Relaxed structures from a DFT study of the C40 NbSi2(0001) / 7 atomic planes of N-terminated rock-salt TiN(111) / C40 NbSi2(0001) junction

They can include metastable forms and reference structures, such as a clean host or a free molecule. Learned potentials proposed many of the starting structures, and made any amorphous part.

The stack (28 N, 30 Nb, 60 Si and 21 Ti atoms), relaxed in r2SCAN under constraints:
139
Lattice="8.1753 0 0 -4.0877 7.08 0 0 0 42" pbc="T T F"
Nb 4.088 0 6.5
Si 6.783 0.052 6.5
Si 5.48 2.308 6.5
Nb 0 2.36 6.5
Si 2.695 2.412 6.5
Si 1.393 4.668 6.5
Nb 4.088 4.72 6.5
Si -1.393 4.772 6.5
Si -2.695 7.028 6.5
Nb 2.044 1.18 8.707
Si 4.829 1.18 8.707
Si 7.434 1.18 8.707
Nb -2.044 3.54 8.707
Si 0.742 3.54 8.707
Si 3.346 3.54 8.707
Si -3.346 5.9 8.707
Si -0.742 5.9 8.707
Nb 2.044 5.9 8.707
Nb 0.011 0.001 10.895
Si 5.472 0.061 10.901
Si 6.797 2.311 10.925
Si 1.379 2.407 10.928
Nb 4.087 2.359 10.924
Nb -0.011 4.719 10.898
Si 2.701 4.659 10.898
Si -2.704 4.775 10.91
Si -1.385 7.026 10.916
Si 6.777 0.05 13.045
Si 1.397 4.659 13.046
Nb 4.1 0.012 13.128
Si 5.511 2.331 13.147
Nb 4.08 4.707 13.117
Si -1.404 4.766 13.116
Si -2.683 7.042 13.13
Nb 0.001 2.355 13.179
Si 2.665 2.378 13.159
Nb 2.042 5.894 15.18
Si 7.611 0.946 15.35
Si 0.553 3.754 15.349
Si 4.78 5.821 15.345
Si -0.722 5.972 15.334
Si 4.943 1.297 15.36
Si 3.249 3.464 15.359
Nb 6.077 3.576 15.447
Nb 2.091 1.162 15.537
N 0.266 0.957 16.994
N 5.47 1.903 17.019
N 2.698 2.823 17.028
N -0.305 3.768 16.973
N 5.006 4.953 16.972
N -0.922 6.852 16.987
N 2.037 5.941 17.255
Ti 3.204 4.592 18.049
Ti 3.787 1.488 18.122
Ti 0.885 2.552 18.117
Ti 0.309 5.59 18.088
Ti 6.69 0.524 18.173
Ti 6.117 3.548 18.248
Ti -2.658 6.585 18.152
N 2.034 1.196 19.317
N 1.439 4.22 19.332
N 3.798 6.238 19.343
N 4.958 0.189 19.352
N -0.885 2.203 19.36
N 4.373 3.227 19.358
N -1.457 5.229 19.351
Ti 0.279 0.874 20.523
Ti 2.648 2.893 20.52
Ti 2.037 5.896 20.545
Ti -0.887 6.904 20.512
Ti 5.528 1.858 20.596
Ti -0.298 3.872 20.568
Ti 4.957 4.931 20.567
N 3.78 1.519 21.74
N 0.876 2.553 21.738
N 3.203 4.547 21.75
N -2.634 6.591 21.735
N 6.721 0.523 21.751
N 6.122 3.55 21.777
N 0.277 5.585 21.751
Ti 2.032 1.185 22.846
Ti 4.373 3.245 22.947
Ti 3.762 6.263 22.939
Ti 4.971 0.187 22.998
Ti -0.905 2.183 22.992
Ti 1.478 4.235 23.012
Ti -1.448 5.226 22.963
N 2.039 5.912 23.84
N 0.296 0.932 24.09
N 5.461 1.856 24.11
N 2.693 2.882 24.117
N -0.303 3.815 24.071
N 5.054 4.97 24.097
N -0.982 6.874 24.11
Nb 6.113 3.488 25.557
Si -0.496 1.088 25.742
Nb 2.062 1.256 25.65
Si 0.522 3.65 25.748
Si 4.624 5.689 25.73
Si -0.557 6.136 25.728
Si 4.787 1.266 25.774
Si 3.348 3.483 25.753
Nb 2.037 5.91 25.907
Si 0.684 1.234 27.948
Si -0.697 3.499 27.94
Nb -2.05 5.896 27.895
Si 3.42 1.126 27.985
Nb 6.148 1.176 27.968
Nb 2.022 3.543 27.977
Si 4.756 3.588 27.966
Si 3.419 5.838 28.048
Si 0.649 5.963 28.049
Nb 0.003 0.006 30.187
Si 5.384 0.02 30.187
Si -1.307 2.356 30.18
Si 1.297 2.37 30.185
Nb 4.082 2.362 30.192
Nb -0.014 4.718 30.191
Si 2.781 4.705 30.19
Si 5.393 4.728 30.159
Si -1.318 7.069 30.162
Si 4.734 1.129 32.386
Si -0.656 1.234 32.386
Nb 2.039 1.181 32.386
Si 0.646 3.489 32.386
Nb 6.126 3.541 32.386
Si 3.431 3.594 32.386
Si 4.734 5.849 32.386
Nb 2.039 5.901 32.386
Si -0.656 5.954 32.386
Si 3.431 1.129 34.593
Si 0.646 1.234 34.593
Nb 6.126 1.181 34.593
Si -0.656 3.489 34.593
Nb 2.039 3.541 34.593
Si 4.734 3.594 34.593
Si 3.431 5.849 34.593
Nb -2.049 5.901 34.593
Si 0.646 5.954 34.593

The stack (28 N, 30 Nb, 60 Si and 21 Ti atoms), relaxed in r2SCAN under constraints:
139
Lattice="8.1753 0 0 -4.0877 7.08 0 0 0 42" pbc="T T F"
Nb 4.088 0 6.5
Si 6.783 0.052 6.5
Si 5.48 2.308 6.5
Nb 0 2.36 6.5
Si 2.695 2.412 6.5
Si 1.393 4.668 6.5
Nb 4.088 4.72 6.5
Si -1.393 4.772 6.5
Si -2.695 7.028 6.5
Nb 2.044 1.18 8.707
Si 4.829 1.18 8.707
Si 7.434 1.18 8.707
Nb -2.044 3.54 8.707
Si 0.742 3.54 8.707
Si 3.346 3.54 8.707
Si -3.346 5.9 8.707
Si -0.742 5.9 8.707
Nb 2.044 5.9 8.707
Nb 0.011 0.001 10.895
Si 5.471 0.061 10.901
Si 6.797 2.311 10.925
Si 1.38 2.408 10.927
Nb 4.087 2.36 10.923
Nb -0.011 4.719 10.898
Si 2.702 4.659 10.898
Si -2.703 4.775 10.91
Si -1.384 7.025 10.916
Si 6.778 0.05 13.046
Si 1.397 4.658 13.046
Nb 4.1 0.012 13.13
Si 5.51 2.331 13.147
Nb 4.082 4.707 13.117
Si -1.402 4.766 13.118
Si -2.682 7.043 13.13
Nb 0.001 2.354 13.176
Si 2.666 2.377 13.156
Nb 2.044 5.892 15.181
Si 7.609 0.947 15.347
Si 0.556 3.75 15.345
Si 4.782 5.823 15.345
Si -0.723 5.976 15.341
Si 4.94 1.3 15.361
Si 3.248 3.464 15.354
Nb 6.075 3.576 15.446
Nb 2.086 1.165 15.544
N 0.265 0.953 16.998
N 5.47 1.903 17.019
N 2.696 2.818 17.03
N -0.306 3.771 16.964
N 5.009 4.961 16.974
N -0.924 6.854 16.993
N 2.047 5.939 17.252
Ti 3.207 4.568 18.02
Ti 3.791 1.501 18.138
Ti 0.867 2.549 18.116
Ti 0.313 5.596 18.088
Ti 6.682 0.517 18.165
Ti -2.662 6.594 18.158
Ti -2.047 3.555 18.251
N 2.043 1.188 19.323
N 4.369 3.227 19.347
N 1.44 4.228 19.332
N 4.953 0.188 19.351
N -0.875 2.203 19.354
N -1.469 5.232 19.352
N 3.802 6.248 19.351
Ti 2.635 2.889 20.515
Ti -0.32 3.892 20.539
Ti 2.053 5.916 20.527
Ti -0.876 6.885 20.539
Ti 0.299 0.904 20.553
Ti 5.542 1.853 20.579
Ti 4.935 4.904 20.574
N 3.778 1.534 21.746
N 0.877 2.552 21.734
N 3.197 4.557 21.744
N 0.29 5.582 21.741
N 6.71 0.505 21.753
N -2.044 3.561 21.75
N -2.636 6.591 21.771
Ti 1.445 4.215 22.838
Ti -0.905 2.214 22.948
Ti 3.776 6.276 22.935
Ti 4.98 0.202 23.03
Ti 2.063 1.182 22.965
Ti 4.398 3.238 22.994
Ti -1.488 5.217 22.987
N 5.542 1.871 23.846
N 0.385 0.924 24.092
N 2.521 2.826 24.109
N -0.292 3.969 24.095
N 4.88 4.896 24.109
N 2.113 5.919 24.117
N -0.887 6.851 24.066
Nb 1.481 4.294 25.65
Nb -2.64 6.528 25.553
Si -0.047 1.644 25.728
Si 2.946 2.091 25.728
Si -1.079 4.132 25.744
Si -0.058 6.686 25.75
Si 4.204 4.305 25.773
Si 2.767 6.52 25.754
Nb 5.541 1.867 25.907
Nb 1.454 1.852 27.894
Si 0.102 4.269 27.948
Si -1.279 6.536 27.941
Si 6.924 1.793 28.048
Si 4.153 1.919 28.049
Si 2.838 4.163 27.984
Nb 5.567 4.212 27.966
Nb 1.44 6.578 27.976
Si 4.174 6.623 27.966
Si 0.723 0.685 30.158
Nb 3.49 0.674 30.191
Si 6.286 0.661 30.19
Nb -0.58 3.042 30.186
Si 2.187 3.026 30.162
Si 4.801 3.056 30.186
Si -1.889 5.392 30.18
Si 0.714 5.406 30.184
Nb 3.5 5.398 30.192
Si 0.063 1.805 32.385
Si 2.849 1.91 32.385
Nb 5.544 1.858 32.385
Nb 1.456 4.218 32.385
Si 4.151 4.165 32.385
Si -1.239 4.27 32.385
Si 0.063 6.525 32.385
Nb -2.632 6.578 32.385
Si 2.849 6.63 32.385
Si 6.937 1.805 34.592
Nb 1.456 1.858 34.592
Si 4.151 1.91 34.592
Si 2.849 4.165 34.592
Nb 5.544 4.218 34.592
Si 0.063 4.27 34.592
Si -1.239 6.525 34.592
Nb 1.456 6.578 34.592
Si 4.151 6.63 34.592

The stack (28 N, 30 Nb, 60 Si and 21 Ti atoms), relaxed in r2SCAN under constraints:
139
Lattice="8.1753 0 0 -4.0877 7.08 0 0 0 42" pbc="T T F"
Nb 4.088 0 6.5
Si 6.783 0.052 6.5
Si 5.48 2.308 6.5
Nb 0 2.36 6.5
Si 2.695 2.412 6.5
Si 1.393 4.668 6.5
Nb 4.088 4.72 6.5
Si -1.393 4.772 6.5
Si -2.695 7.028 6.5
Nb 2.044 1.18 8.707
Si 4.829 1.18 8.707
Si 7.434 1.18 8.707
Nb -2.044 3.54 8.707
Si 0.742 3.54 8.707
Si 3.346 3.54 8.707
Si -3.346 5.9 8.707
Si -0.742 5.9 8.707
Nb 2.044 5.9 8.707
Nb 0.001 0 10.925
Si 5.466 0.049 10.925
Si 6.791 2.299 10.901
Si 1.385 2.414 10.916
Nb 4.077 2.359 10.895
Nb 0.012 4.721 10.898
Si 2.704 4.665 10.91
Si -2.701 4.781 10.898
Si -1.379 7.033 10.928
Si 5.486 2.309 13.045
Si -1.397 4.781 13.046
Si 6.752 0.028 13.148
Nb -0.012 2.348 13.128
Si 2.683 2.398 13.13
Si 1.404 4.674 13.116
Nb 4.095 4.733 13.117
Nb 4.087 0.005 13.18
Si -2.665 7.061 13.159
Nb -2.042 3.546 15.18
Si 4.652 1.414 15.35
Si 0.723 3.468 15.334
Si 3.396 3.62 15.345
Si -0.553 5.686 15.349
Si 7.32 1.063 15.36
Nb 2.098 5.864 15.447
Si -3.248 5.975 15.359
Nb 1.997 1.198 15.537
N 6.793 0.457 17.019
N 3.822 1.403 16.994
N 0.922 2.587 16.987
N 3.169 4.487 16.972
N 0.305 5.671 16.973
N -2.698 6.618 17.028
N 6.139 3.498 17.255
Ti 4.972 4.848 18.047
Ti 0.3 0.871 18.122
Ti -0.309 3.85 18.086
Ti -0.884 6.888 18.118
Ti 5.573 1.836 18.174
Ti 2.658 2.855 18.152
Ti 2.059 5.892 18.248
N 2.053 1.163 19.317
N 4.377 3.202 19.343
N -1.439 5.219 19.332
N 4.973 0.156 19.36
N -0.87 2.17 19.352
N 1.458 4.211 19.351
N 3.803 6.213 19.358
Ti 3.808 1.486 20.524
Ti 0.887 2.535 20.512
Ti -2.036 3.544 20.545
Ti -2.647 6.546 20.52
Ti 6.734 0.502 20.596
Ti 3.219 4.508 20.567
Ti 0.299 5.568 20.567
N 0.307 0.84 21.741
N 2.634 2.848 21.735
N 4.973 4.892 21.75
N -0.876 6.886 21.738
N 5.542 1.836 21.751
N -0.277 3.854 21.751
N 2.053 5.89 21.777
Ti 2.056 1.174 22.847
Ti 4.414 3.176 22.939
Ti 3.803 6.195 22.947
Ti 4.992 0.176 22.992
Ti -0.883 2.172 22.999
Ti 1.448 4.213 22.963
Ti -1.477 5.204 23.011
N 6.137 3.528 23.84
N 6.802 0.503 24.11
N 3.791 1.427 24.091
N 0.982 2.565 24.11
N 3.122 4.469 24.097
N 0.303 5.624 24.072
N -2.693 6.557 24.117
Nb 2.063 5.952 25.557
Nb 2.026 1.103 25.651
Si 4.584 1.272 25.742
Si 0.557 3.304 25.728
Si 3.552 3.75 25.73
Si -0.522 5.789 25.748
Si 7.476 1.094 25.774
Si -3.347 5.956 25.754
Nb -2.037 3.529 25.907
Si 3.404 1.125 27.948
Nb 2.051 3.543 27.896
Si 0.698 5.94 27.94
Si 0.668 1.233 27.985
Nb 6.115 1.183 27.968
Si -0.648 3.476 28.05
Si 4.757 3.601 28.048
Nb -2.021 5.896 27.977
Si 3.42 5.852 27.966
Si 5.395 0.003 30.18
Si -1.296 2.339 30.187
Si 1.318 2.37 30.162
Nb 4.085 2.353 30.187
Nb 0.015 4.722 30.192
Si 2.783 4.711 30.159
Si 5.394 4.734 30.19
Nb -4.082 7.077 30.192
Si -1.296 7.069 30.185
Si 4.745 1.125 32.386
Si -0.645 1.23 32.386
Nb 2.05 1.177 32.386
Nb -2.038 3.537 32.386
Si 0.657 3.485 32.386
Si 3.442 3.59 32.386
Si 4.745 5.845 32.386
Si -0.645 5.95 32.386
Nb 2.05 5.897 32.386
Si 3.442 1.125 34.593
Si 0.657 1.23 34.593
Nb 6.137 1.177 34.593
Si -0.645 3.485 34.593
Nb 2.05 3.537 34.593
Si 4.745 3.59 34.593
Si 3.442 5.845 34.593
Nb -2.038 5.897 34.593
Si 0.657 5.95 34.593

The stack (28 N, 29 Nb, 58 Si and 21 Ti atoms), relaxed in r2SCAN under constraints:
136
Lattice="8.1753 0 0 -4.0877 7.08 0 0 0 42" pbc="T T F"
Nb 4.088 0 6.5
Si 6.783 0.052 6.5
Si 5.48 2.308 6.5
Nb 0 2.36 6.5
Si 2.695 2.412 6.5
Si 1.393 4.668 6.5
Nb 4.088 4.72 6.5
Si -1.393 4.772 6.5
Si -2.695 7.028 6.5
Nb 2.044 1.18 8.707
Si 4.829 1.18 8.707
Si 7.434 1.18 8.707
Nb -2.044 3.54 8.707
Si 0.742 3.54 8.707
Si 3.346 3.54 8.707
Si -3.346 5.9 8.707
Si -0.742 5.9 8.707
Nb 2.044 5.9 8.707
Nb 0.001 0.022 10.888
Si 5.47 0.059 10.933
Nb 4.103 2.34 10.925
Si 1.378 2.418 10.947
Nb -0.003 4.729 10.896
Si 2.744 4.651 10.861
Si -2.717 4.778 10.894
Si -1.381 7.033 10.944
Si 6.783 2.314 10.97
Si 1.471 4.73 12.986
Si -1.459 4.755 13.029
Si 2.747 2.476 13.135
Nb 4.069 4.697 13.08
Si -2.785 6.94 13.126
Si 2.723 6.98 13.111
Nb 0.02 2.35 13.187
Nb -0.033 7.062 13.171
Si 5.399 2.32 13.309
Si 1.748 1.352 14.918
Si 0.475 4.251 15.018
Nb -2.062 3.831 15.338
Nb 6.311 0.889 15.428
Si -0.553 6.484 15.542
Si 3.308 4.87 15.6
N 1.63 4.512 16.328
N 3.474 6.489 16.543
N 4.634 0.363 16.627
N -1.67 5.629 16.645
N 1.818 1.472 16.655
N -1.162 2.438 16.675
N 4.191 3.692 16.658
Ti 0.026 1.181 17.698
Ti 5.205 2.2 17.685
Ti 2.421 3.12 17.753
Ti -0.635 4.081 17.816
Ti 4.765 5.327 17.818
Ti 2.958 0.172 17.927
Ti 1.811 6.208 17.861
N 0.637 2.841 18.933
N 6.449 0.803 18.965
N 3.551 1.862 18.984
N 5.897 3.865 18.962
N 2.969 4.868 18.976
N 0.062 5.826 18.99
N -2.891 6.927 19.002
Ti 1.775 1.502 20.144
Ti 4.133 3.534 20.131
Ti 4.708 0.511 20.162
Ti -1.11 2.463 20.184
Ti 1.223 4.54 20.168
Ti -1.653 5.565 20.229
Ti 3.562 6.531 20.201
N 2.977 0.151 21.379
N 0.047 1.164 21.382
N 5.301 2.171 21.373
N 2.392 3.195 21.372
N -0.531 4.175 21.405
N 4.72 5.186 21.385
N 1.791 6.223 21.382
Ti 3.546 1.809 22.484
Ti 6.493 0.817 22.634
Ti 0.601 2.841 22.614
Ti 5.873 3.874 22.562
Ti 0.064 5.861 22.606
Ti -2.894 6.932 22.556
Ti 3.007 4.866 22.7
N 3.56 6.559 23.475
N 4.62 0.431 23.749
N 1.81 1.571 23.715
N -1.2 2.497 23.732
N 1.211 4.449 23.705
N -1.607 5.603 23.724
N 4.22 3.511 23.753
Nb -0.538 4.123 25.19
Nb 3.583 1.892 25.285
Si 1.023 1.72 25.367
Si 6.311 1.899 25.4
Si 4.871 4.122 25.392
Si 2.048 4.286 25.384
Si -2.033 6.325 25.357
Si 0.961 6.768 25.363
Nb 3.555 6.54 25.543
Nb -0.532 6.532 27.526
Nb -0.508 1.81 27.6
Si 4.942 1.761 27.616
Si 2.202 1.867 27.58
Si 0.823 4.132 27.573
Si -1.898 4.221 27.6
Nb 3.543 4.174 27.613
Si -3.235 6.47 27.681
Si 2.168 6.597 27.683
Nb 1.523 0.639 29.819
Si 4.289 0.624 29.795
Si 6.904 0.653 29.82
Si 0.213 2.989 29.813
Si 2.816 3.003 29.819
Nb 5.603 2.996 29.826
Si 4.301 5.339 29.823
Si -1.262 5.363 29.792
Nb 1.505 5.351 29.824
Nb 3.558 1.815 32.019
Si 6.253 1.763 32.019
Si 0.863 1.867 32.019
Si 2.166 4.123 32.019
Nb -0.529 4.175 32.019
Si 4.951 4.227 32.019
Si -1.922 6.483 32.019
Nb 3.558 6.535 32.019
Si 0.863 6.587 32.019
Nb -0.529 1.815 34.226
Si 4.951 1.763 34.226
Si 2.166 1.867 34.226
Si 0.863 4.123 34.226
Si -1.922 4.227 34.226
Nb 3.558 4.175 34.226
Si -3.224 6.483 34.226
Nb -0.529 6.535 34.226
Si 2.166 6.587 34.226

The stack (28 N, 29 Nb, 58 Si and 21 Ti atoms), relaxed in r2SCAN under constraints:
136
Lattice="8.1753 0 0 -4.0877 7.08 0 0 0 42" pbc="T T F"
Nb 4.088 0 6.5
Si 6.783 0.052 6.5
Si 5.48 2.308 6.5
Nb 0 2.36 6.5
Si 2.695 2.412 6.5
Si 1.393 4.668 6.5
Nb 4.088 4.72 6.5
Si -1.393 4.772 6.5
Si -2.695 7.028 6.5
Nb 2.044 1.18 8.707
Si 4.829 1.18 8.707
Si 7.434 1.18 8.707
Nb -2.044 3.54 8.707
Si 0.742 3.54 8.707
Si 3.346 3.54 8.707
Si -3.346 5.9 8.707
Si -0.742 5.9 8.707
Nb 2.044 5.9 8.707
Si -2.73 4.798 10.848
Nb 8.164 0.01 10.893
Si 5.489 0.058 10.937
Nb 4.077 2.338 10.934
Si 6.822 2.303 10.907
Si 1.371 2.416 10.93
Si 2.704 4.647 10.883
Nb 0.003 4.73 10.939
Si -1.399 7.023 10.92
Nb 4.087 4.712 13.029
Si 1.371 0.006 13.112
Si 5.527 2.46 13.097
Si -1.514 4.749 13.052
Si 1.487 4.705 13.116
Nb 0.02 7.016 13.124
Si 2.681 2.33 13.244
Nb 0.045 2.434 13.168
Si 6.972 0.011 13.283
Si -0.259 5.107 14.974
Si 4.379 3.289 15.149
Si 3.515 1.07 15.215
Nb 6.197 1.42 15.345
Si 0.865 2.837 15.514
Nb 2.905 5.633 15.549
N 2.043 3.851 16.531
N -0.106 1.994 16.712
N 5.207 2.992 16.716
N -0.682 4.997 16.657
N 4.477 5.985 16.715
N 1.703 6.945 16.733
N 2.787 0.918 16.762
Ti -2.021 6.298 17.695
Ti 7.52 0.333 17.813
Ti 4.617 1.16 17.847
Ti -1.304 3.362 17.822
Ti 1.077 5.338 17.82
Ti 1.683 2.248 17.945
Ti 3.985 4.253 17.86
N 1.079 0.572 19.031
N 6.315 1.61 19.026
N 3.411 2.592 19.043
N 0.466 3.641 19.044
N -2.435 4.648 19.011
N 2.807 5.614 19.044
N -0.097 6.648 19.031
Ti 2.821 0.92 20.229
Ti -0.129 1.93 20.226
Ti 5.129 2.954 20.217
Ti -0.67 5.005 20.215
Ti 4.566 5.96 20.181
Ti 2.188 3.933 20.278
Ti 1.69 6.981 20.27
N 7.492 0.254 21.438
N 4.566 1.25 21.436
N 1.651 2.266 21.428
N -1.269 3.277 21.431
N 3.98 4.303 21.436
N -1.859 6.3 21.421
N 1.057 5.308 21.458
Ti 1.06 0.595 22.535
Ti 3.424 2.577 22.648
Ti 0.48 3.606 22.639
Ti 2.828 5.619 22.615
Ti 6.286 1.581 22.714
Ti -2.449 4.624 22.709
Ti -0.089 6.652 22.661
N 5.148 2.952 23.527
N 2.807 0.838 23.774
N -0.005 1.976 23.803
N 2.135 3.885 23.783
N -0.688 5.038 23.758
N 4.497 5.967 23.803
N 1.727 6.988 23.793
Nb 1.069 5.366 25.244
Nb 1.035 0.514 25.338
Si 3.597 0.674 25.427
Si -0.43 2.721 25.415
Si 2.564 3.166 25.418
Si -1.51 5.202 25.436
Si 3.837 5.369 25.439
Si 6.485 0.509 25.46
Nb 5.151 2.938 25.594
Si 2.417 0.539 27.634
Nb 1.064 2.955 27.581
Si -0.289 5.352 27.627
Si -0.321 0.646 27.67
Nb 5.128 0.594 27.657
Si -1.635 2.886 27.736
Si 3.769 3.013 27.734
Nb -3.009 5.309 27.661
Si 2.432 5.264 27.652
Si 0.332 1.782 29.849
Si 1.796 4.123 29.845
Nb 3.098 1.766 29.872
Si 5.892 1.752 29.874
Nb -0.972 4.134 29.878
Si 4.408 4.147 29.876
Si -2.283 6.481 29.87
Si 0.32 6.495 29.867
Nb 3.107 6.489 29.879
Si 3.757 0.537 32.072
Nb 1.062 0.589 32.072
Si 6.543 0.642 32.072
Si -0.331 2.897 32.072
Nb 5.15 2.949 32.072
Si 2.455 3.002 32.072
Nb 1.062 5.309 32.072
Si 3.757 5.257 32.072
Si -1.633 5.362 32.072
Si 2.455 0.537 34.279
Si -0.331 0.642 34.279
Nb 5.15 0.589 34.279
Si -1.633 2.897 34.279
Nb 1.062 2.949 34.279
Si 3.757 3.002 34.279
Nb -3.026 5.309 34.279
Si 2.455 5.257 34.279
Si -0.331 5.362 34.279

One of the parted halves (28 N, 15 Nb, 30 Si and 21 Ti atoms), relaxed in r2SCAN with the first 18 atoms held:
94
Lattice="8.1753 0 0 -4.0877 7.08 0 0 0 42" pbc="T T F"
Nb 4.088 0 6.5
Si 6.783 0.052 6.5
Si 5.48 2.308 6.5
Nb 0 2.36 6.5
Si 2.695 2.412 6.5
Si 1.393 4.668 6.5
Nb 4.088 4.72 6.5
Si -1.393 4.772 6.5
Si -2.695 7.028 6.5
Nb 2.044 1.18 8.707
Si 4.829 1.18 8.707
Si 7.434 1.18 8.707
Nb -2.044 3.54 8.707
Si 0.742 3.54 8.707
Si 3.346 3.54 8.707
Si -3.346 5.9 8.707
Si -0.742 5.9 8.707
Nb 2.044 5.9 8.707
Nb 0.011 0.002 10.895
Si 5.472 0.063 10.902
Si 6.798 2.311 10.925
Si 1.381 2.41 10.928
Nb 4.088 2.362 10.925
Nb -0.01 4.72 10.898
Si 2.702 4.661 10.9
Si -2.704 4.776 10.911
Si -1.383 7.027 10.917
Si 6.78 0.053 13.048
Si 1.397 4.665 13.047
Nb 4.1 0.017 13.131
Si 5.512 2.334 13.144
Nb 4.081 4.709 13.121
Si -1.404 4.77 13.113
Si -2.682 7.045 13.133
Nb 0.002 2.358 13.177
Si 2.667 2.381 13.16
Nb 2.04 5.899 15.187
Si 7.611 0.951 15.349
Si 0.558 3.753 15.345
Si 4.785 5.824 15.348
Si -0.727 5.972 15.334
Si 4.948 1.304 15.356
Si 3.25 3.463 15.356
Nb 6.082 3.579 15.437
Nb 2.088 1.165 15.539
N 0.268 0.957 16.995
N 5.479 1.907 17.013
N 2.709 2.828 17.026
N -0.302 3.772 16.97
N 5.012 4.951 16.969
N -0.916 6.852 16.984
N 2.053 5.933 17.249
Ti 3.81 1.485 18.127
Ti 0.903 2.551 18.101
Ti 3.22 4.578 18.068
Ti 0.313 5.578 18.073
Ti -2.658 6.591 18.148
Ti 6.687 0.517 18.163
Ti -2.044 3.552 18.234
N 2.04 1.197 19.333
N 1.442 4.223 19.349
N 4.959 0.191 19.367
N -0.875 2.199 19.375
N 4.374 3.221 19.372
N -1.452 5.233 19.365
N 3.809 6.242 19.365
Ti -0.878 6.893 20.538
Ti 0.286 0.891 20.576
Ti 5.532 1.864 20.642
Ti 2.65 2.871 20.557
Ti -0.295 3.901 20.602
Ti 4.925 4.939 20.614
Ti 2.041 5.917 20.554
N 6.708 0.525 21.68
N 3.799 1.537 21.674
N 0.879 2.543 21.667
N -2.044 3.55 21.672
N 3.213 4.562 21.676
N 0.291 5.567 21.678
N -2.637 6.584 21.666
Ti 4.963 0.177 23.218
Ti 2.044 1.195 23.208
Ti -0.879 2.203 23.235
Ti 4.374 3.217 23.23
Ti 1.459 4.23 23.207
Ti -1.458 5.239 23.222
Ti 3.793 6.252 23.222
N 0.295 0.856 23.908
N 5.544 1.865 23.916
N 2.622 2.877 23.908
N -0.291 3.891 23.911
N 4.963 4.903 23.91
N 2.043 5.911 23.91
N -0.879 6.926 23.903

One of the parted halves (15 Nb and 30 Si atoms), relaxed in r2SCAN with the first 18 atoms held:
45
Lattice="8.1753 0 0 -4.0877 7.08 0 0 0 42" pbc="T T F"
Si 4.734 1.129 32.386
Si -0.656 1.234 32.386
Nb 2.039 1.181 32.386
Si 0.646 3.489 32.386
Nb 6.126 3.541 32.386
Si 3.431 3.594 32.386
Si 4.734 5.849 32.386
Nb 2.039 5.901 32.386
Si -0.656 5.954 32.386
Si 3.431 1.129 34.593
Si 0.646 1.234 34.593
Nb 6.126 1.181 34.593
Si -0.656 3.489 34.593
Nb 2.039 3.541 34.593
Si 4.734 3.594 34.593
Si 3.431 5.849 34.593
Nb -2.049 5.901 34.593
Si 0.646 5.954 34.593
Si 4.77 1.205 25.741
Si 7.486 1.164 25.74
Si 3.401 3.516 25.741
Si 0.682 3.56 25.739
Si -3.399 5.922 25.739
Si -0.696 5.876 25.738
Nb 2.042 1.185 25.797
Nb 6.127 3.537 25.797
Nb 2.041 5.9 25.796
Si 3.418 1.12 27.949
Si 0.664 1.242 27.948
Si -0.67 3.48 27.948
Si 4.751 3.601 27.949
Si 3.418 5.84 27.946
Si 0.663 5.961 27.946
Nb 6.129 1.179 28.001
Nb 2.04 3.541 28
Nb -2.047 5.901 28.002
Si 2.778 0.006 30.184
Nb 8.171 0.001 30.17
Si -1.31 2.366 30.183
Si 1.301 2.356 30.183
Nb 4.083 2.361 30.171
Nb -0.005 4.721 30.17
Si 2.778 4.727 30.183
Si 5.388 4.716 30.184
Si 1.3 7.075 30.182
